Relaxed surfaces of WNiP8 (P-31c)

Miller indices refer to the conventional cell with roughly a = 6.2 Å, c = 8.8 Å. A slab's termination, or an adsorbate's site, needn't be the most stable one. Unless it was free, the lattice is the bulk crystal's, which may come from another functional.

A (0001) slab (8 Ni, 64 P and 8 W atoms), relaxed in r2SCAN:
80
Lattice="6.231 0 0 0 10.7924 0 0 0 32.2548" pbc="T T F"
P 3.134 1.802 7.602
P 6.218 7.203 7.621
Ni 6.223 10.791 7.725
P 1.15 1.596 8.647
P 4.263 0.165 8.655
P 3.949 3.594 8.663
P 1.149 5.593 8.67
P 4.267 7.035 8.692
P 0.813 9.016 8.672
W 0.006 3.597 9.715
W 3.105 8.994 9.73
P 1.831 0.273 10.392
P 5.078 1.45 10.379
P 2.449 3.682 10.35
P 4.946 5.672 10.363
P 1.963 6.838 10.366
P 5.539 9.065 10.405
P 3.114 1.803 11.415
P 0.004 7.192 11.427
Ni 3.118 5.397 11.732
Ni 6.228 0.001 11.752
P 0.001 3.597 12.051
P 3.113 8.993 12.067
P 0.715 1.723 13.079
P 4.247 3.921 13.074
P 1.272 5.153 13.076
P 3.829 7.112 13.078
P 1.131 9.311 13.083
P 4.38 10.554 13.081
W 3.112 1.802 13.931
W 0.003 7.192 13.934
P 5.512 1.731 14.784
P 1.981 3.909 14.785
P 4.973 5.156 14.784
P 2.395 7.12 14.784
P 5.092 9.305 14.783
P 1.854 10.553 14.785
P 0.002 3.598 15.802
P 3.112 8.992 15.8
Ni 6.229 0.001 16.126
Ni 3.117 5.395 16.129
P 3.114 1.798 16.453
P 0.003 7.197 16.455
P 4.374 0.241 17.471
P 1.134 1.487 17.47
P 3.835 3.666 17.471
P 1.261 5.635 17.47
P 4.254 6.884 17.472
P 0.721 9.069 17.471
W 0.003 3.594 18.324
W 3.112 8.997 18.321
P 1.843 0.243 19.179
P 5.099 1.475 19.181
P 2.4 3.673 19.176
P 4.967 5.634 19.174
P 1.985 6.878 19.172
P 5.517 9.077 19.176
P 3.114 1.799 20.203
P 0.002 7.195 20.187
Ni 6.229 0 20.523
Ni 3.118 5.395 20.503
P 0.001 3.593 20.84
P 3.112 8.997 20.828
P 0.666 1.714 21.904
P 4.268 3.946 21.876
P 1.284 5.123 21.863
P 3.808 7.123 21.85
P 1.152 9.35 21.889
P 4.4 10.516 21.892
W 3.109 1.799 22.54
W 0.011 7.194 22.525
P 5.397 1.802 23.592
P 1.966 3.8 23.608
P 5.083 5.231 23.6
P 2.303 7.173 23.583
P 5.079 9.153 23.563
P 1.967 10.595 23.585
Ni 3.123 5.397 24.53
P 3.128 8.985 24.634
P 6.212 3.594 24.653

A (0001) slab (4 Ni, 32 P and 4 W atoms), relaxed in r2SCAN with the first 20 atoms held:
40
Lattice="6.231 0 0 -3.1155 5.3962 0 0 0 31.9309" pbc="T T F"
Ni 0 0 11.749
P 0 3.597 12.073
P 0.717 1.728 13.09
P -1.977 3.911 13.09
P 1.26 5.153 13.09
W 3.115 1.799 13.938
P -0.717 1.728 14.786
P 1.977 3.911 14.786
P -1.26 5.153 14.786
P 0 3.597 15.803
Ni 0 0 16.127
P 3.115 1.799 16.451
P 4.376 0.243 17.469
P 1.138 1.485 17.469
P 3.832 3.668 17.469
W 0 3.597 18.317
P 1.855 0.243 19.165
P 5.093 1.485 19.165
P 2.399 3.668 19.165
P 3.115 1.799 20.182
P 3.115 1.799 7.607
Ni 0 0 7.737
P 4.27 0.183 8.662
P 1.139 1.607 8.662
P 3.938 3.606 8.662
W 0 3.597 9.725
P 1.834 0.269 10.392
P 5.081 1.454 10.392
P 2.432 3.673 10.392
P 3.115 1.799 11.424
Ni 0 0 20.501
P 0 3.597 20.819
P 0.671 1.718 21.874
P -1.963 3.956 21.874
P 1.292 5.118 21.874
W 3.115 1.799 22.516
P -0.829 1.805 23.562
P 1.967 3.776 23.562
P -1.138 5.212 23.562
P 0 3.597 24.623

A (10-12) slab (6 Ni, 48 P and 6 W atoms), relaxed in r2SCAN with the first 24 atoms held:
60
Lattice="6.231 0 0 0 13.8985 0 0 0 24.825" pbc="T T F"
P 1.138 2.451 10.617
P 0 13.66 10.655
P 3.832 9.212 10.77
P 4.971 11.811 10.845
P 1.855 4.484 11.151
P 3.115 7.119 11.158
W 0 9.691 11.473
P 5.093 3.52 11.934
P 3.832 0.756 11.992
Ni 0 5.518 12.04
Ni 3.115 12.467 12.04
P 1.138 7.516 12.146
P 2.399 10.28 12.087
W 0 1.345 12.606
P 3.115 3.917 12.921
P 4.376 6.552 12.928
P 1.26 13.124 13.235
P 2.399 1.824 13.309
P 0 11.275 13.425
P 5.093 8.585 13.462
P 4.254 12.159 14.017
P 3.115 9.47 14.055
P 0.717 5.021 14.17
P 1.855 7.621 14.245
P 0.997 13.802 7.203
P 1.857 1.866 7.477
P 6.142 10.91 7.712
P 5.076 8.936 7.775
W 3.145 13.851 8.407
P 5.57 0.589 8.607
P 0.827 4.809 8.618
P 2.135 7.704 8.634
P 4.245 11.637 8.647
Ni 0.084 2.735 8.765
Ni 3.151 9.665 8.769
W 3.072 5.551 9.438
P 0.065 8.07 9.43
P 1.23 10.654 9.492
P 4.375 3.42 9.734
P 5.538 6.007 9.732
P 3.125 1.583 10.035
P 1.945 12.718 10.06
P 4.961 0.321 14.584
P 0.008 2.931 14.585
W 3.181 5.481 14.811
Ni 3.087 1.404 15.335
Ni 6.168 8.268 15.42
P 1.956 13.277 15.447
P 4.19 3.299 15.462
P 5.51 6.1 15.488
P 0.671 10.443 15.525
W 3.118 11.044 15.758
P 1.307 2.437 16.342
P 4.139 8.941 16.39
P 6.164 13.633 16.382
P 5.412 11.583 16.721
P 1.958 4.472 16.827
P 3.078 7.129 16.85
P 1.023 7.668 17.388
P 0.172 5.57 17.462

A (10-10) slab (4 Ni, 32 P and 4 W atoms), relaxed in r2SCAN with the first 18 atoms held:
40
Lattice="6.231 0 0 0 8.7574 0 0 0 25.2892" pbc="T T F"
P 3.832 1.342 10.583
P 2.399 3.037 10.583
W 0 2.189 10.654
P 0 4.703 10.654
P 0 8.433 10.654
P 3.115 0.324 12.452
P 3.115 4.055 12.452
P 0.717 5.72 12.523
W 3.115 6.568 12.452
P 5.514 7.416 12.523
P 1.138 1.342 12.766
P 5.093 3.037 12.766
P 4.376 1.342 14.008
P 1.855 3.037 14.008
Ni 0 0 14.251
Ni 0 4.379 14.251
P 4.376 5.72 14.494
P 1.855 7.416 14.494
P 3.956 1.476 7.5
P 2.275 2.903 7.5
P 1.325 1.298 8.633
P 4.906 3.08 8.633
Ni 3.12 0.03 9.017
Ni 3.111 4.349 9.017
P 1.257 5.689 9.089
P 4.974 7.447 9.089
P 4.269 5.757 10.317
P 1.962 7.379 10.317
P 1.176 5.683 15.735
P 5.055 7.453 15.735
W 3.115 2.189 15.795
P 0.741 1.365 16.042
P 5.49 3.014 16.042
P 3.13 4.642 16.101
P 3.101 8.494 16.101
W 0 6.568 17.498
P 0.349 0.266 17.983
P 5.882 4.113 17.983
P 4.132 5.352 18.046
P 2.099 7.784 18.046

A (11-20) slab (8 Ni, 64 P and 8 W atoms), relaxed in r2SCAN:
80
Lattice="8.7574 0 0 0 10.7924 0 0 0 26.6073" pbc="T T F"
P 6.718 0.46 7.455
P 2.339 10.332 7.455
P 3.259 3.663 7.797
P 7.541 3.726 7.847
P 3.162 7.067 7.847
P 7.638 7.129 7.797
P 4.862 1.589 8.549
P 8.335 1.76 8.52
P 3.957 9.033 8.52
P 0.483 9.203 8.549
W 2.281 1.773 8.748
Ni 4.308 5.334 8.738
Ni 8.686 5.458 8.738
W 6.66 9.019 8.748
P 5.762 3.607 9.153
P 1.384 7.186 9.153
P 1.302 3.906 9.706
P 5.68 6.886 9.706
P 5.751 0.232 10.045
P 1.372 10.56 10.045
P 2.979 5.145 10.508
P 7.358 5.648 10.508
P 7.467 1.501 10.651
P 3.088 9.291 10.651
P 3.079 1.735 11.02
P 7.458 9.057 11.02
P 0.303 3.595 11.728
P 4.063 3.601 11.722
P 4.682 7.197 11.728
P 8.442 7.191 11.722
Ni 0.02 0.007 11.808
W 6.58 3.583 11.801
W 2.202 7.209 11.801
Ni 4.399 10.786 11.808
P 1.356 1.744 12.486
P 5.735 9.048 12.486
P 5.72 1.505 12.903
P 1.341 9.287 12.903
P 1.342 5.148 12.975
P 5.721 5.645 12.975
P 7.416 0.249 13.632
P 3.037 10.544 13.632
P 3.038 3.891 13.704
P 7.416 6.901 13.704
P 7.401 3.652 14.121
P 3.023 7.14 14.121
W 2.177 1.813 14.807
Ni 4.359 5.403 14.8
Ni 8.738 5.39 14.8
W 6.556 8.979 14.807
P 4.694 1.795 14.885
P 8.454 1.801 14.88
P 0.316 8.997 14.885
P 4.076 8.991 14.88
P 5.678 3.661 15.587
P 1.299 7.131 15.587
P 1.291 3.895 15.957
P 5.669 6.897 15.957
P 5.778 0.251 16.099
P 1.399 10.541 16.099
P 3.006 5.164 16.562
P 7.385 5.628 16.562
P 7.456 1.49 16.901
P 3.077 9.302 16.901
P 2.995 1.79 17.455
P 7.374 9.003 17.455
Ni 4.45 0.062 17.869
W 6.476 3.623 17.859
W 2.098 7.17 17.859
Ni 0.071 10.731 17.869
P 0.422 3.636 18.087
P 3.895 3.807 18.058
P 8.274 6.985 18.058
P 4.801 7.156 18.087
P 1.216 1.67 18.761
P 5.498 1.733 18.811
P 1.119 9.06 18.811
P 5.595 9.122 18.761
P 2.039 4.936 19.152
P 6.418 5.856 19.152
